Relaxed surfaces of MgSiAl2N4 (P21)

Miller indices refer to the conventional cell with roughly a = 10.7 Å, b = 5.0 Å, c = 6.3 Å, beta = 90.0°. A slab's termination, or an adsorbate's site, needn't be the most stable one. Unless it was free, the lattice is the bulk crystal's, which may come from another functional.

A (101) slab (16 Al, 8 Mg, 32 N and 8 Si atoms), relaxed in RPBE:
64
Lattice="5.0623 0 0 0 12.4729 0 0 0 23.6443" pbc="T T F"
N 2.072 4.587 7.216
N 1.911 7.868 7.208
Mg 0.027 1.592 7.325
Mg 0.023 4.689 7.27
N 2.075 1.582 7.376
N 1.908 11.093 7.356
Al 0.153 7.864 7.543
Al 0.124 10.998 7.607
Al 2.492 6.25 8.013
Si 2.5 3.154 8.104
Al 2.505 9.417 8.071
N 4.431 9.426 8.147
Si 2.505 0.077 8.158
N 4.413 6.361 8.227
N 4.276 3.137 8.343
N 4.291 12.443 8.254
N 1.739 3.201 9.726
N 1.756 6.396 9.845
Si 0.003 3.221 9.919
Si 0.006 6.282 9.905
N 1.896 12.456 9.862
Al 5.051 0.109 10.042
N 1.914 9.405 9.988
Al 5.056 9.387 10.035
N 4.589 4.764 10.703
N 4.425 7.724 10.74
Al 2.5 7.806 10.832
Mg 2.469 1.693 10.878
N 4.607 1.78 10.914
Mg 2.461 4.757 10.856
Al 2.506 10.972 10.863
N 4.442 10.971 10.945
N 2.075 7.748 12.73
N 1.91 11.029 12.699
Al 5.032 1.722 12.812
Mg 4.992 4.771 12.789
Mg 5 7.835 12.766
Al 5.037 11.029 12.782
N 1.894 1.804 12.904
N 2.058 4.764 12.942
Al 2.525 0.141 13.609
Al 2.52 9.419 13.602
N 4.445 0.123 13.657
Si 2.537 3.246 13.739
Si 2.534 6.306 13.725
N 4.287 3.131 13.8
N 4.427 9.545 13.783
N 4.27 6.327 13.919
N 1.744 6.391 15.301
N 1.882 3.166 15.417
N 1.759 9.557 15.39
N 1.899 0.102 15.497
Si 5.032 6.373 15.54
Si 5.036 9.451 15.487
Al 5.036 0.111 15.573
Al 5.023 3.278 15.631
Al 2.655 11.003 16.038
Al 2.684 1.664 16.101
Mg 2.558 7.936 16.32
N 4.606 7.946 16.268
N 4.439 10.908 16.288
N 4.443 1.66 16.437
Mg 2.554 4.838 16.374
N 4.603 4.941 16.428

A (101) slab with C added as an adsorbate (16 Al, 1 C, 8 Mg, 32 N and 8 Si atoms), relaxed in RPBE with the first 40 atoms held:
65
Lattice="5.0623 0 0 0 12.4729 0 0 0 23.6443" pbc="T T F"
N 2.072 4.587 5.966
Mg 0.023 4.689 6.02
N 1.911 7.868 5.958
Mg 0.027 1.592 6.075
N 2.075 1.582 6.126
N 1.908 11.093 6.106
Al 0.153 7.864 6.293
Al 0.124 10.998 6.357
Al 2.492 6.25 6.763
Al 2.505 9.417 6.821
Si 2.505 0.077 6.908
Si 2.5 3.154 6.854
N 4.431 9.426 6.897
N 4.413 6.361 6.977
N 4.291 12.443 7.004
N 4.276 3.137 7.093
N 1.739 3.201 8.476
N 1.756 6.396 8.595
N 1.896 12.456 8.612
Si 0.003 3.221 8.669
Si 0.006 6.282 8.655
N 1.914 9.405 8.738
Al 5.051 0.109 8.792
Al 5.056 9.387 8.785
N 4.589 4.764 9.453
N 4.425 7.724 9.49
Mg 2.469 1.693 9.628
Mg 2.461 4.757 9.606
Al 2.5 7.806 9.582
Al 2.506 10.972 9.613
N 4.607 1.78 9.664
N 4.442 10.971 9.695
N 1.91 11.029 11.449
Mg 4.992 4.771 11.539
N 2.075 7.748 11.48
Mg 5 7.835 11.516
Al 5.037 11.029 11.532
Al 5.032 1.722 11.562
N 1.894 1.804 11.654
N 2.058 4.764 11.692
Al 2.507 9.423 12.35
N 4.42 0.119 12.389
Al 2.498 0.159 12.396
Si 2.535 3.24 12.516
Si 2.527 6.308 12.473
N 4.414 9.542 12.52
N 4.299 3.107 12.629
N 4.266 6.326 12.66
N 1.729 6.408 14.048
N 1.888 3.234 14.137
N 1.721 9.556 14.133
N 1.835 0.108 14.24
Si 5.002 9.428 14.221
Al 4.978 12.424 14.242
Si 5.016 6.416 14.281
Al 0.024 3.483 14.379
Al 2.586 11.014 14.796
N 4.575 7.951 15.016
N 4.365 10.838 15.038
Mg 2.535 7.953 15.076
Al 2.184 1.716 15.227
Mg 2.546 4.871 15.153
N 4.566 5.035 15.21
C 4.336 1.455 15.445
N 0.3 2.109 15.933

A (101) slab with C added as an adsorbate (16 Al, 1 C, 8 Mg, 32 N and 8 Si atoms), relaxed in RPBE with the first 40 atoms held:
65
Lattice="5.0623 0 0 0 12.4729 0 0 0 23.6443" pbc="T T F"
N 2.072 4.587 5.966
Mg 0.023 4.689 6.02
N 1.911 7.868 5.958
Mg 0.027 1.592 6.075
N 2.075 1.582 6.126
N 1.908 11.093 6.106
Al 0.153 7.864 6.293
Al 0.124 10.998 6.357
Al 2.492 6.25 6.763
Al 2.505 9.417 6.821
Si 2.505 0.077 6.908
Si 2.5 3.154 6.854
N 4.431 9.426 6.897
N 4.413 6.361 6.977
N 4.291 12.443 7.004
N 4.276 3.137 7.093
N 1.739 3.201 8.476
N 1.756 6.396 8.595
N 1.896 12.456 8.612
Si 0.003 3.221 8.669
Si 0.006 6.282 8.655
N 1.914 9.405 8.738
Al 5.051 0.109 8.792
Al 5.056 9.387 8.785
N 4.589 4.764 9.453
N 4.425 7.724 9.49
Mg 2.469 1.693 9.628
Mg 2.461 4.757 9.606
Al 2.5 7.806 9.582
Al 2.506 10.972 9.613
N 4.607 1.78 9.664
N 4.442 10.971 9.695
N 1.91 11.029 11.449
Mg 4.992 4.771 11.539
N 2.075 7.748 11.48
Mg 5 7.835 11.516
Al 5.037 11.029 11.532
Al 5.032 1.722 11.562
N 1.894 1.804 11.654
N 2.058 4.764 11.692
N 4.444 0.122 12.399
Al 2.522 0.162 12.398
Al 2.517 9.422 12.35
Si 2.503 3.237 12.514
Si 2.531 6.304 12.48
N 4.427 9.545 12.528
N 4.262 3.11 12.605
N 4.272 6.327 12.663
N 1.801 3.225 14.125
N 1.744 6.39 14.059
N 1.757 9.556 14.139
N 1.923 0.105 14.239
Si 5.036 9.433 14.229
Al 5.059 12.429 14.239
Al 5.003 3.479 14.334
Si 5.031 6.413 14.283
Al 2.645 11.008 14.795
N 4.601 7.955 15.017
N 4.424 10.857 15.048
Mg 2.559 7.936 15.075
Mg 2.533 4.823 15.19
N 4.565 5.031 15.206
Al 1.973 1.733 15.265
C 4.841 1.536 15.494
N 3.769 2.144 15.897

A (101) slab with C added as an adsorbate (16 Al, 1 C, 8 Mg, 32 N and 8 Si atoms), relaxed in RPBE with the first 40 atoms held:
65
Lattice="5.0623 0 0 0 12.4729 0 0 0 23.6443" pbc="T T F"
N 2.072 4.587 5.966
Mg 0.023 4.689 6.02
N 1.911 7.868 5.958
Mg 0.027 1.592 6.075
N 2.075 1.582 6.126
N 1.908 11.093 6.106
Al 0.153 7.864 6.293
Al 0.124 10.998 6.357
Al 2.492 6.25 6.763
Al 2.505 9.417 6.821
Si 2.505 0.077 6.908
Si 2.5 3.154 6.854
N 4.431 9.426 6.897
N 4.413 6.361 6.977
N 4.291 12.443 7.004
N 4.276 3.137 7.093
N 1.739 3.201 8.476
N 1.756 6.396 8.595
N 1.896 12.456 8.612
Si 0.003 3.221 8.669
Si 0.006 6.282 8.655
N 1.914 9.405 8.738
Al 5.051 0.109 8.792
Al 5.056 9.387 8.785
N 4.589 4.764 9.453
N 4.425 7.724 9.49
Mg 2.469 1.693 9.628
Mg 2.461 4.757 9.606
Al 2.5 7.806 9.582
Al 2.506 10.972 9.613
N 4.607 1.78 9.664
N 4.442 10.971 9.695
N 1.91 11.029 11.449
Mg 4.992 4.771 11.539
N 2.075 7.748 11.48
Mg 5 7.835 11.516
Al 5.037 11.029 11.532
Al 5.032 1.722 11.562
N 1.894 1.804 11.654
N 2.058 4.764 11.692
Al 2.516 0.137 12.359
N 4.435 0.12 12.388
Al 2.51 9.416 12.37
Si 2.543 3.246 12.511
Si 2.499 6.309 12.479
N 4.421 9.547 12.522
N 4.305 3.133 12.609
N 4.243 6.322 12.674
N 1.691 6.424 14.022
N 1.857 0.078 14.23
N 1.895 3.152 14.169
Si 5.019 6.578 14.216
N 1.736 9.544 14.155
Si 5.012 9.493 14.226
Al 5.002 0.06 14.294
Al 5.056 3.078 14.465
Al 2.617 10.995 14.81
Al 2.637 1.624 14.865
N 4.541 8.027 15.014
N 4.401 10.911 15.034
N 4.377 1.532 15.203
N 4.469 5.143 15.207
Mg 2.477 7.915 15.202
Mg 2.356 4.866 15.336
C 0.304 4.506 15.958

A (101) slab with C added as an adsorbate (16 Al, 1 C, 8 Mg, 32 N and 8 Si atoms, net moment 2 μB), relaxed in RPBE with the first 40 atoms held:
65
Lattice="5.0623 0 0 0 12.4729 0 0 0 23.6443" pbc="T T F"
N 2.072 4.587 5.966
Mg 0.023 4.689 6.02
N 1.911 7.868 5.958
Mg 0.027 1.592 6.075
N 2.075 1.582 6.126
N 1.908 11.093 6.106
Al 0.153 7.864 6.293
Al 0.124 10.998 6.357
Al 2.492 6.25 6.763
Al 2.505 9.417 6.821
Si 2.505 0.077 6.908
Si 2.5 3.154 6.854
N 4.431 9.426 6.897
N 4.413 6.361 6.977
N 4.291 12.443 7.004
N 4.276 3.137 7.093
N 1.739 3.201 8.476
N 1.756 6.396 8.595
N 1.896 12.456 8.612
Si 0.003 3.221 8.669
Si 0.006 6.282 8.655
N 1.914 9.405 8.738
Al 5.051 0.109 8.792
Al 5.056 9.387 8.785
N 4.589 4.764 9.453
N 4.425 7.724 9.49
Mg 2.469 1.693 9.628
Mg 2.461 4.757 9.606
Al 2.5 7.806 9.582
Al 2.506 10.972 9.613
N 4.607 1.78 9.664
N 4.442 10.971 9.695
N 1.91 11.029 11.449
Mg 4.992 4.771 11.539
N 2.075 7.748 11.48
Mg 5 7.835 11.516
Al 5.037 11.029 11.532
Al 5.032 1.722 11.562
N 1.894 1.804 11.654
N 2.058 4.764 11.692
Al 2.53 0.139 12.353
N 4.449 0.124 12.387
Al 2.521 9.421 12.359
Si 2.559 3.238 12.504
Si 2.461 6.303 12.503
N 4.431 9.555 12.509
N 4.319 3.136 12.58
N 4.2 6.323 12.709
N 1.598 6.408 14.055
N 1.766 9.556 14.142
N 1.913 0.086 14.225
N 1.961 3.122 14.165
Si 5.042 9.535 14.206
Al 0.001 0.066 14.286
Si 4.919 6.611 14.279
Al 0.055 3.052 14.39
Al 2.667 10.999 14.788
Al 2.725 1.616 14.869
N 4.536 8.118 15.005
N 4.447 10.942 15.026
Mg 2.506 7.904 15.149
N 4.469 1.529 15.204
Mg 2.152 4.83 15.34
N 4.144 5.547 15.508
C 4.972 4.52 15.742

A (101) slab with C added as an adsorbate (16 Al, 1 C, 8 Mg, 32 N and 8 Si atoms, net moment 2 μB), relaxed in RPBE with the first 40 atoms held:
65
Lattice="5.0623 0 0 0 12.4729 0 0 0 23.6443" pbc="T T F"
N 2.072 4.587 5.966
Mg 0.023 4.689 6.02
N 1.911 7.868 5.958
Mg 0.027 1.592 6.075
N 2.075 1.582 6.126
N 1.908 11.093 6.106
Al 0.153 7.864 6.293
Al 0.124 10.998 6.357
Al 2.492 6.25 6.763
Al 2.505 9.417 6.821
Si 2.505 0.077 6.908
Si 2.5 3.154 6.854
N 4.431 9.426 6.897
N 4.413 6.361 6.977
N 4.291 12.443 7.004
N 4.276 3.137 7.093
N 1.739 3.201 8.476
N 1.756 6.396 8.595
N 1.896 12.456 8.612
Si 0.003 3.221 8.669
Si 0.006 6.282 8.655
N 1.914 9.405 8.738
Al 5.051 0.109 8.792
Al 5.056 9.387 8.785
N 4.589 4.764 9.453
N 4.425 7.724 9.49
Mg 2.469 1.693 9.628
Mg 2.461 4.757 9.606
Al 2.5 7.806 9.582
Al 2.506 10.972 9.613
N 4.607 1.78 9.664
N 4.442 10.971 9.695
N 1.91 11.029 11.449
Mg 4.992 4.771 11.539
N 2.075 7.748 11.48
Mg 5 7.835 11.516
Al 5.037 11.029 11.532
Al 5.032 1.722 11.562
N 1.894 1.804 11.654
N 2.058 4.764 11.692
Al 2.504 0.122 12.388
N 4.425 0.113 12.413
Al 2.521 9.434 12.362
N 4.284 3.129 12.548
Si 2.532 3.243 12.493
Si 2.536 6.309 12.482
N 4.415 9.566 12.561
N 4.277 6.327 12.667
N 1.76 6.4 14.065
N 1.766 9.515 14.073
N 1.858 0.118 14.213
N 1.875 3.167 14.171
Si 0.032 9.337 14.181
Al 5.012 0.205 14.261
Si 5.045 6.353 14.287
Al 5.015 3.284 14.378
Al 2.65 1.65 14.864
N 4.617 7.915 15.02
Mg 2.555 4.839 15.131
Mg 2.584 7.974 15.106
N 4.411 1.677 15.188
N 4.604 4.935 15.179
N 4.864 10.877 15.24
Al 1.951 10.998 15.175
C 3.721 10.859 16.049

A (101) slab (16 Al, 8 Mg, 32 N and 8 Si atoms), relaxed in RPBE with the first 40 atoms held:
64
Lattice="5.0623 0 0 0 12.4729 0 0 0 23.6443" pbc="T T F"
N 2.072 4.587 5.966
Mg 0.023 4.689 6.02
N 1.911 7.868 5.958
Mg 0.027 1.592 6.075
N 2.075 1.582 6.126
N 1.908 11.093 6.106
Al 0.153 7.864 6.293
Al 0.124 10.998 6.357
Al 2.492 6.25 6.763
Al 2.505 9.417 6.821
Si 2.505 0.077 6.908
Si 2.5 3.154 6.854
N 4.431 9.426 6.897
N 4.413 6.361 6.977
N 4.291 12.443 7.004
N 4.276 3.137 7.093
N 1.739 3.201 8.476
N 1.756 6.396 8.595
N 1.896 12.456 8.612
Si 0.003 3.221 8.669
Si 0.006 6.282 8.655
N 1.914 9.405 8.738
Al 5.051 0.109 8.792
Al 5.056 9.387 8.785
N 4.589 4.764 9.453
N 4.425 7.724 9.49
Mg 2.469 1.693 9.628
Mg 2.461 4.757 9.606
Al 2.5 7.806 9.582
Al 2.506 10.972 9.613
N 4.607 1.78 9.664
N 4.442 10.971 9.695
N 1.91 11.029 11.449
Mg 4.992 4.771 11.539
N 2.075 7.748 11.48
Mg 5 7.835 11.516
Al 5.037 11.029 11.532
Al 5.032 1.722 11.562
N 1.894 1.804 11.654
N 2.058 4.764 11.692
Al 2.513 9.418 12.348
Al 2.525 0.149 12.372
N 4.437 0.122 12.402
Si 2.541 3.243 12.499
Si 2.526 6.304 12.475
N 4.421 9.545 12.534
N 4.287 3.128 12.55
N 4.264 6.327 12.67
N 1.728 6.399 14.049
N 1.744 9.534 14.137
N 1.921 0.038 14.207
N 1.911 3.253 14.15
Si 5.026 9.436 14.236
Al 4.962 0.046 14.286
Si 5.018 6.385 14.29
Al 4.953 3.343 14.356
Al 2.638 10.967 14.796
Al 1.71 1.667 15.004
N 4.59 7.945 15.025
Mg 2.548 7.929 15.072
N 4.418 10.876 15.055
N 4.931 1.662 15.236
Mg 2.533 4.873 15.154
N 4.573 4.973 15.199
